Relaxed structures from a DFT study of a Si dangling bond (backed by three Si, a model of the Pb1 centre) near the interface of SiO2 on Si(001) (model 3)

They can include metastable forms and reference structures, such as a clean host or a free molecule. Learned potentials proposed many of the starting structures, and made any amorphous part.

A reaction's end (H6O69Si133, charge +1, net moment 1 μB), relaxed in r2SCAN:
208
Lattice="10.8886 0 0 0 10.8886 0 0.5359 0.1607 30.0152" pbc="T T T"
O 2.807 8.196 0.146
O 8.315 2.71 0.235
Si 4.393 4.105 0.625
Si 1.652 7.104 0.59
Si 3.929 9.318 0.613
Si 1.283 1.288 0.707
Si 9.135 9.101 0.733
Si 7.246 1.565 0.759
Si 9.43 3.78 0.816
Si 7.445 7.381 0.755
Si 2.812 5.414 1.835
Si 5.572 8.213 1.932
Si 2.831 0.04 1.959
Si 5.672 2.772 2.046
Si 8.318 5.524 1.954
Si 0.086 8.211 1.956
Si 8.296 10.848 2.085
Si 0.04 2.625 2.163
Si 4.213 6.767 3.249
Si 4.223 1.392 3.319
Si 1.481 4.094 3.31
Si 1.451 9.574 3.332
Si 6.978 4.17 3.386
Si 9.707 6.796 3.363
Si 6.834 9.572 3.396
Si 9.625 1.273 3.505
Si 2.845 8.159 4.622
Si 2.849 2.746 4.68
Si 8.286 2.744 4.746
Si 0.155 5.441 4.724
Si 5.551 5.475 4.709
Si 8.272 8.174 4.676
Si 5.526 0.047 4.754
Si 0.139 10.854 4.803
Si 4.165 9.526 6.05
Si 1.495 1.385 6.079
Si 6.907 1.401 6.099
Si 4.202 4.102 6.064
Si 9.672 4.086 6.085
Si 1.511 6.823 6.053
Si 6.92 6.832 6.068
Si 9.621 9.504 6.096
Si 5.552 2.755 7.444
Si 2.853 5.465 7.433
Si 8.286 5.451 7.414
Si 5.549 8.194 7.423
Si 11.01 8.154 7.421
Si 2.83 10.894 7.428
Si 8.277 10.906 7.438
Si 11.019 2.728 7.45
Si 4.189 1.38 8.776
Si 9.638 1.376 8.812
Si 1.499 4.088 8.794
Si 6.931 4.105 8.798
Si 4.206 6.832 8.808
Si 9.657 6.793 8.778
Si 1.459 9.535 8.784
Si 6.898 9.56 8.795
Si 11.017 5.435 10.138
Si 8.275 8.16 10.101
Si 5.534 10.938 10.148
Si 2.859 2.733 10.162
Si 8.271 2.739 10.179
Si 5.572 5.46 10.159
Si 2.829 8.202 10.159
Si 11.009 10.899 10.156
Si 1.505 1.359 11.515
Si 6.853 1.414 11.539
Si 4.224 4.097 11.532
Si 9.678 4.087 11.521
Si 1.492 6.781 11.496
Si 6.933 6.832 11.51
Si 9.595 9.533 11.46
Si 4.173 9.6 11.518
Si 5.556 8.231 12.811
Si 10.983 8.157 12.78
Si 8.19 10.862 12.803
Si 11.035 2.703 12.858
Si 8.274 5.415 12.875
Si 2.9 5.478 12.887
Si 5.534 2.78 12.988
Si 2.843 10.937 12.957
Si 9.589 1.306 14.075
Si 9.44 7.011 14.121
Si 1.585 4.025 14.198
Si 4.28 6.891 14.212
Si 1.432 9.45 14.155
Si 6.834 9.569 14.242
Si 6.946 4.154 14.346
Si 4.178 1.429 14.41
H 10.337 6.31 15.302
Si 10.883 10.767 15.405
Si 8.342 2.661 15.53
Si 2.815 8.164 15.532
Si 5.773 5.76 15.65
Si 8.184 8.261 15.661
Si 5.551 10.916 15.697
Si 3.032 2.992 15.807
Si 0.408 5.157 15.832
O 1.032 0.942 16.106
Si 7.259 1.126 16.95
Si 9.997 3.588 16.881
Si 4.268 4.625 16.906
Si 3.998 9.618 16.912
Si 9.42 9.758 16.922
Si 1.891 6.573 16.996
Si 0.78 2.001 17.311
O 2.264 2.676 17.282
Si 6.918 7.102 17.277
O 8.362 10.903 17.449
O 3.129 5.649 17.525
H 3.075 10.538 17.637
O 5.1 3.991 18.146
O 9.992 8.955 18.23
O 6.778 1.952 18.266
O 1.123 7.233 18.258
Si 5.384 8.524 18.404
O 0.34 1.122 18.586
Si 6.38 3.38 18.911
O 7.663 4.394 18.878
O 9.613 6.393 18.936
Si 10.636 7.665 18.987
Si 8.039 5.972 19.134
O 6.001 9.812 19.235
O 4.769 7.507 19.537
Si 10.955 1.194 20.182
O 5.904 3.135 20.415
O 9.364 1.149 20.526
O 11.025 8.107 20.484
O 4.708 0.799 20.746
O 0.721 2.575 20.663
O 7.74 6.269 20.71
Si 5.674 10.396 20.725
O 0.732 10.738 20.804
O 3.306 2.968 20.999
Si 4.572 7.66 21.15
Si 4.762 2.343 21.245
O 1.617 4.946 21.405
O 7.067 10.865 21.365
O 3.05 7.253 21.498
O 4.929 9.199 21.534
Si 10.95 9.408 21.452
Si 1.828 3.328 21.566
Si 8.616 0.237 21.656
O 9.374 9.696 21.703
O 5.546 6.674 21.967
Si 7.034 6.089 22.175
Si 2.354 6.051 22.334
O 7.002 4.538 22.652
O 5.241 2.504 22.783
O 0.817 9.122 22.835
O 8.75 0.977 23.072
O 1.575 2.786 23.061
O 3.511 5.23 23.113
O 7.745 6.955 23.341
O 1.369 6.652 23.455
Si 6.224 3.488 23.626
H 2.003 3.203 23.818
Si 0.688 8.01 24.001
O 10.041 7.688 24.283
Si 8.098 1.197 24.528
O 7.225 2.559 24.484
O 5.353 4.351 24.682
Si 3.932 5.106 24.661
Si 8.587 7.191 24.706
O 7.188 10.788 24.916
O 2.751 4.193 25.304
O 4.044 6.562 25.339
O 1.369 8.554 25.339
O 8.689 5.784 25.517
O 9.328 1.402 25.553
O 7.962 8.351 25.658
O 5.444 8.811 25.714
H 2.824 10.567 25.842
Si 6.888 9.539 25.917
O 0.761 2.682 26.154
Si 4.554 7.648 26.43
Si 2.158 9.415 26.458
Si 2.039 3.557 26.61
Si 10.166 2.222 26.657
O 9.359 3.593 26.992
Si 8.966 5.17 26.992
O 3.274 8.394 27.086
O 3.123 2.604 27.331
O 5.295 4.142 27.423
O 6.934 10.164 27.419
O 5.422 6.822 27.531
O 1.641 4.775 27.585
O 1.118 9.955 27.577
O 5.382 1.435 27.729
O 10.188 6.021 27.668
O 10.377 1.193 27.898
O 7.614 5.34 27.855
Si 4.573 2.805 28.009
Si 6.028 5.431 28.104
Si 6.156 0.217 28.48
Si 0.579 5.526 28.54
Si 11.032 10.759 28.585
O 9.913 9.736 29.174
O 1.371 6.729 29.276
H 7.691 7.307 29.338
O 5.096 10.183 29.291
O 7.214 0.914 29.478
O 4.414 3.095 29.599
O 10.906 4.453 29.603
H 2.329 2.378 29.711
O 5.756 5.351 29.709
O 0.948 0.317 29.914

A reaction's end (H6O69Si133, charge +1, net moment 1 μB), relaxed in HSE06:
208
Lattice="10.8886 0 0 0 10.8886 0 0.5359 0.1607 30.0152" pbc="T T T"
O 2.822 8.185 0.181
O 8.324 2.703 0.279
Si 4.41 4.112 0.622
Si 1.666 7.093 0.609
Si 3.942 9.308 0.634
Si 1.291 1.269 0.708
Si 9.15 9.099 0.746
Si 7.252 1.557 0.774
Si 9.442 3.772 0.844
Si 7.464 7.371 0.784
Si 2.836 5.411 1.865
Si 2.829 0.023 1.982
Si 8.327 5.514 1.992
Si 0.095 8.202 1.98
Si 5.588 8.203 1.959
Si 5.673 2.767 2.061
Si 8.307 10.839 2.109
Si 0.063 2.61 2.18
Si 4.229 1.38 3.328
Si 1.499 4.084 3.322
Si 4.228 6.762 3.269
Si 1.459 9.56 3.35
Si 6.98 4.158 3.4
Si 9.721 6.788 3.385
Si 6.848 9.562 3.415
Si 9.638 1.268 3.515
Si 2.861 2.734 4.702
Si 0.173 5.429 4.745
Si 5.562 5.469 4.736
Si 2.858 8.149 4.651
Si 8.285 8.164 4.703
Si 5.536 0.041 4.772
Si 8.295 2.736 4.768
Si 0.148 10.842 4.826
Si 1.505 1.373 6.09
Si 6.919 1.389 6.11
Si 4.213 4.093 6.076
Si 9.686 4.075 6.097
Si 1.525 6.811 6.069
Si 6.934 6.821 6.086
Si 4.18 9.518 6.063
Si 9.633 9.494 6.113
Si 8.303 5.439 7.435
Si 0.136 8.142 7.444
Si 5.561 8.185 7.445
Si 2.842 10.882 7.448
Si 0.141 2.714 7.472
Si 5.567 2.748 7.462
Si 2.866 5.454 7.457
Si 8.287 10.897 7.461
Si 4.201 1.374 8.781
Si 9.652 1.36 8.828
Si 1.507 4.08 8.805
Si 6.946 4.094 8.81
Si 4.221 6.819 8.822
Si 9.669 6.784 8.792
Si 1.474 9.523 8.799
Si 6.911 9.549 8.808
Si 8.287 8.151 10.121
Si 2.873 2.726 10.172
Si 8.288 2.73 10.196
Si 11.027 5.424 10.16
Si 5.597 5.455 10.177
Si 2.839 8.183 10.18
Si 5.545 10.931 10.159
Si 11.016 10.875 10.18
Si 1.515 1.353 11.511
Si 6.873 1.4 11.544
Si 4.245 4.088 11.531
Si 9.673 4.09 11.54
Si 1.499 6.772 11.516
Si 6.96 6.816 11.528
Si 9.621 9.494 11.487
Si 4.186 9.589 11.518
Si 10.956 8.09 12.83
Si 5.575 8.222 12.811
Si 8.21 10.839 12.804
Si 11.056 2.708 12.855
Si 2.908 5.449 12.889
Si 8.318 5.454 12.917
Si 2.847 10.925 12.946
Si 5.559 2.776 12.986
Si 9.594 1.314 14.054
Si 1.429 9.438 14.123
Si 1.558 4.055 14.216
Si 4.277 6.891 14.197
Si 6.881 9.524 14.247
Si 6.963 4.165 14.336
Si 9.655 6.795 14.322
Si 4.196 1.411 14.373
Si 10.874 10.753 15.378
Si 8.377 2.677 15.513
Si 2.815 8.176 15.513
Si 11.098 5.392 15.571
Si 5.761 5.765 15.648
Si 8.247 8.189 15.636
Si 5.577 10.903 15.666
Si 3.036 2.974 15.751
O 1.044 0.887 16.093
Si 10.104 3.653 16.76
Si 7.261 1.157 16.91
Si 4.21 4.63 16.857
Si 1.783 6.563 16.877
Si 4.003 9.631 16.88
Si 9.39 9.756 16.891
Si 0.809 2.012 17.234
O 2.324 2.606 17.231
Si 6.905 7.131 17.257
O 3.004 5.609 17.403
O 8.338 10.91 17.407
H 3.088 10.567 17.586
O 5.013 4.012 18.124
H 9.688 4.048 18.116
O 6.745 2.009 18.196
O 1.056 7.208 18.176
O 9.981 8.988 18.206
Si 5.372 8.542 18.386
O 11.174 1.236 18.547
Si 6.303 3.409 18.874
O 7.547 4.457 18.893
O 9.549 6.442 18.941
Si 10.608 7.679 18.939
Si 7.98 6.017 19.132
O 5.977 9.824 19.23
O 4.769 7.52 19.525
Si 10.911 1.241 20.139
O 5.831 3.12 20.371
O 11.042 8.133 20.424
O 9.326 1.181 20.512
O 4.665 0.787 20.749
O 0.665 2.603 20.68
O 7.718 6.305 20.718
Si 5.65 10.4 20.716
O 0.696 10.774 20.729
O 3.252 2.952 21.019
Si 4.566 7.667 21.133
Si 4.714 2.333 21.226
O 1.593 4.958 21.416
Si 10.933 9.437 21.374
O 7.039 10.88 21.355
O 3.047 7.251 21.477
O 4.917 9.202 21.53
Si 8.594 0.241 21.623
Si 1.781 3.34 21.575
O 9.354 9.704 21.623
O 5.532 6.695 21.976
Si 7.018 6.104 22.172
Si 2.335 6.072 22.321
O 6.97 4.55 22.637
O 5.218 2.506 22.754
O 0.783 9.165 22.773
O 8.742 0.931 23.066
O 1.52 2.814 23.075
O 3.477 5.252 23.122
O 1.353 6.705 23.427
O 7.74 6.943 23.355
Si 6.199 3.485 23.593
H 1.963 3.229 23.818
Si 0.672 8.069 23.948
O 10.033 7.745 24.27
O 7.21 2.553 24.437
Si 8.088 1.198 24.506
O 5.325 4.326 24.665
Si 3.92 5.107 24.654
Si 8.595 7.213 24.699
O 7.18 10.803 24.944
O 2.737 4.211 25.32
O 4.065 6.553 25.341
O 1.369 8.633 25.274
O 9.314 1.436 25.532
O 8.739 5.817 25.526
O 7.952 8.359 25.657
O 5.44 8.817 25.743
Si 6.884 9.546 25.926
H 2.842 10.601 25.88
O 0.761 2.679 26.173
Si 4.543 7.646 26.43
Si 2.15 9.433 26.434
Si 10.156 2.229 26.645
Si 2.037 3.559 26.616
O 9.366 3.608 26.997
Si 8.979 5.186 26.993
O 3.243 8.384 27.057
O 3.13 2.616 27.338
O 5.317 4.135 27.433
O 6.928 10.165 27.435
O 5.393 6.82 27.55
O 1.632 4.759 27.61
O 1.1 9.947 27.561
O 10.191 6.019 27.709
O 5.375 1.434 27.767
O 7.614 5.367 27.835
O 10.352 1.179 27.876
Si 4.577 2.813 28.016
Si 6.032 5.438 28.1
Si 6.16 0.216 28.498
Si 0.583 5.516 28.564
Si 11.026 10.759 28.567
O 9.924 9.736 29.193
O 1.388 6.706 29.308
O 5.113 10.182 29.327
H 7.713 7.282 29.372
O 7.218 0.912 29.498
O 4.407 3.118 29.604
O 10.911 4.456 29.641
H 2.378 2.364 29.744
O 5.779 5.348 29.711
O 0.951 0.334 29.887

A reaction's end (H6O69Si133, charge +1, net moment 1 μB), relaxed in HSE06:
208
Lattice="10.8886 0 0 0 10.8886 0 0.5359 0.1607 30.0152" pbc="T T T"
O 2.816 8.181 0.179
O 8.312 2.703 0.271
Si 4.401 4.107 0.637
Si 1.662 7.09 0.619
Si 3.934 9.304 0.643
Si 1.289 1.269 0.727
Si 7.245 1.556 0.783
Si 9.43 3.77 0.845
Si 7.457 7.372 0.792
Si 9.144 9.096 0.758
Si 2.826 5.408 1.861
Si 2.825 0.018 1.985
Si 8.32 5.511 1.985
Si 0.09 8.196 1.977
Si 5.578 8.201 1.957
Si 5.667 2.761 2.06
Si 8.297 10.838 2.105
Si 0.046 2.61 2.178
Si 4.221 1.377 3.333
Si 1.489 4.08 3.322
Si 4.221 6.758 3.272
Si 6.974 4.156 3.402
Si 9.712 6.783 3.383
Si 1.45 9.556 3.356
Si 6.839 9.56 3.414
Si 9.629 1.261 3.52
Si 2.848 8.144 4.639
Si 2.85 2.731 4.692
Si 0.16 5.424 4.734
Si 5.553 5.461 4.726
Si 8.274 8.16 4.688
Si 5.526 0.035 4.764
Si 8.285 2.73 4.754
Si 0.138 10.839 4.817
Si 1.495 1.371 6.087
Si 6.909 1.386 6.104
Si 4.201 4.088 6.073
Si 9.673 4.069 6.09
Si 1.513 6.805 6.06
Si 6.924 6.817 6.078
Si 4.168 9.512 6.058
Si 9.622 9.488 6.105
Si 5.553 2.739 7.444
Si 2.85 5.449 7.437
Si 8.289 5.433 7.416
Si 11.011 8.135 7.423
Si 5.551 8.18 7.426
Si 2.831 10.879 7.43
Si 8.275 10.89 7.44
Si 11.015 2.71 7.455
Si 4.191 1.365 8.772
Si 9.637 1.353 8.813
Si 1.493 4.073 8.792
Si 6.932 4.086 8.795
Si 4.203 6.817 8.803
Si 9.657 6.776 8.776
Si 1.461 9.516 8.779
Si 6.9 9.544 8.796
Si 2.855 2.716 10.149
Si 5.571 5.446 10.142
Si 11.014 5.42 10.137
Si 8.276 8.143 10.096
Si 5.534 10.924 10.142
Si 11.002 10.864 10.149
Si 8.269 2.718 10.174
Si 2.829 8.186 10.155
Si 1.505 1.329 11.488
Si 6.854 1.391 11.535
Si 4.223 4.082 11.508
Si 9.663 4.077 11.511
Si 1.487 6.776 11.491
Si 6.929 6.809 11.488
Si 9.61 9.491 11.464
Si 4.175 9.585 11.51
Si 11.037 2.68 12.815
Si 10.956 8.098 12.803
Si 5.567 8.218 12.791
Si 8.197 10.827 12.782
Si 8.273 5.43 12.852
Si 2.897 5.461 12.857
Si 2.84 10.921 12.941
Si 5.522 2.767 12.964
Si 9.591 1.29 14.037
Si 1.41 9.446 14.133
Si 1.572 4.015 14.16
Si 9.572 6.825 14.233
Si 4.292 6.867 14.184
Si 6.871 9.516 14.234
Si 6.936 4.147 14.298
Si 4.166 1.423 14.389
Si 10.843 5.197 15.326
Si 10.872 10.767 15.39
Si 8.311 2.632 15.469
Si 2.882 8.226 15.481
Si 5.782 5.753 15.633
Si 8.229 8.18 15.634
Si 5.579 10.911 15.645
Si 2.995 2.994 15.783
O 1.001 0.929 16.131
H 0.864 5.99 16.339
Si 9.964 3.624 16.742
Si 7.263 1.11 16.911
Si 4.269 4.605 16.862
Si 4.052 9.65 16.895
Si 9.407 9.726 16.878
Si 2.063 6.766 17.082
Si 0.736 2.051 17.271
O 2.224 2.704 17.252
Si 6.932 7.094 17.273
O 8.348 10.87 17.402
O 3.109 5.626 17.491
H 3.104 10.555 17.602
O 5.108 3.982 18.099
O 6.789 1.954 18.217
O 10.022 8.948 18.183
O 1.158 7.25 18.302
Si 5.415 8.536 18.396
O 11.134 1.258 18.578
Si 6.384 3.372 18.874
O 7.667 4.386 18.862
O 9.628 6.399 18.927
Si 10.633 7.678 18.983
Si 8.054 5.959 19.126
O 6.015 9.818 19.239
O 4.762 7.532 19.518
Si 10.912 1.258 20.178
O 5.886 3.125 20.369
O 11.008 8.143 20.471
O 9.331 1.212 20.559
O 4.688 0.802 20.724
O 0.702 2.611 20.693
O 7.765 6.246 20.704
Si 5.667 10.41 20.72
O 0.692 10.778 20.743
O 3.293 2.979 20.985
Si 4.584 7.673 21.135
Si 4.748 2.348 21.215
O 1.62 4.965 21.426
Si 10.926 9.456 21.418
O 7.045 10.899 21.37
O 3.067 7.256 21.482
O 4.927 9.211 21.524
Si 1.829 3.348 21.579
Si 8.593 0.266 21.662
O 9.35 9.728 21.658
O 5.576 6.7 21.94
Si 7.051 6.09 22.167
Si 2.354 6.082 22.339
O 6.979 4.545 22.649
O 5.234 2.511 22.747
O 0.79 9.182 22.803
O 8.739 0.953 23.099
O 1.599 2.798 23.07
O 3.499 5.269 23.134
O 7.774 6.94 23.335
O 1.364 6.72 23.429
Si 6.202 3.486 23.61
H 2.007 3.224 23.83
Si 0.682 8.076 23.975
O 10.043 7.747 24.282
Si 8.079 1.2 24.544
O 7.201 2.554 24.462
O 5.322 4.326 24.673
Si 3.919 5.109 24.676
Si 8.603 7.211 24.704
O 7.169 10.8 24.951
O 2.728 4.207 25.314
O 1.384 8.634 25.294
O 4.057 6.552 25.362
O 8.737 5.815 25.526
O 9.306 1.43 25.563
O 7.946 8.36 25.645
O 5.436 8.808 25.748
Si 6.876 9.542 25.938
H 2.851 10.602 25.901
O 0.758 2.675 26.174
Si 4.543 7.644 26.454
Si 2.157 9.438 26.462
Si 2.033 3.557 26.623
Si 10.158 2.229 26.669
O 9.366 3.611 26.999
Si 8.979 5.188 27.001
O 3.247 8.386 27.079
O 3.133 2.617 27.331
O 5.317 4.134 27.436
O 6.922 10.161 27.441
O 1.627 4.761 27.607
O 5.396 6.816 27.562
O 1.095 9.953 27.572
O 10.193 6.024 27.703
O 5.372 1.431 27.767
O 7.612 5.368 27.834
O 10.359 1.184 27.896
Si 4.576 2.811 28.024
Si 6.032 5.431 28.116
Si 6.152 0.214 28.51
Si 0.579 5.515 28.571
Si 11.023 10.758 28.59
O 9.918 9.734 29.2
O 1.386 6.703 29.311
O 5.102 10.179 29.328
H 7.707 7.288 29.377
O 7.212 0.911 29.501
O 4.401 3.117 29.606
O 10.898 4.449 29.633
O 5.78 5.338 29.721
H 2.371 2.358 29.753
O 0.952 0.327 29.903
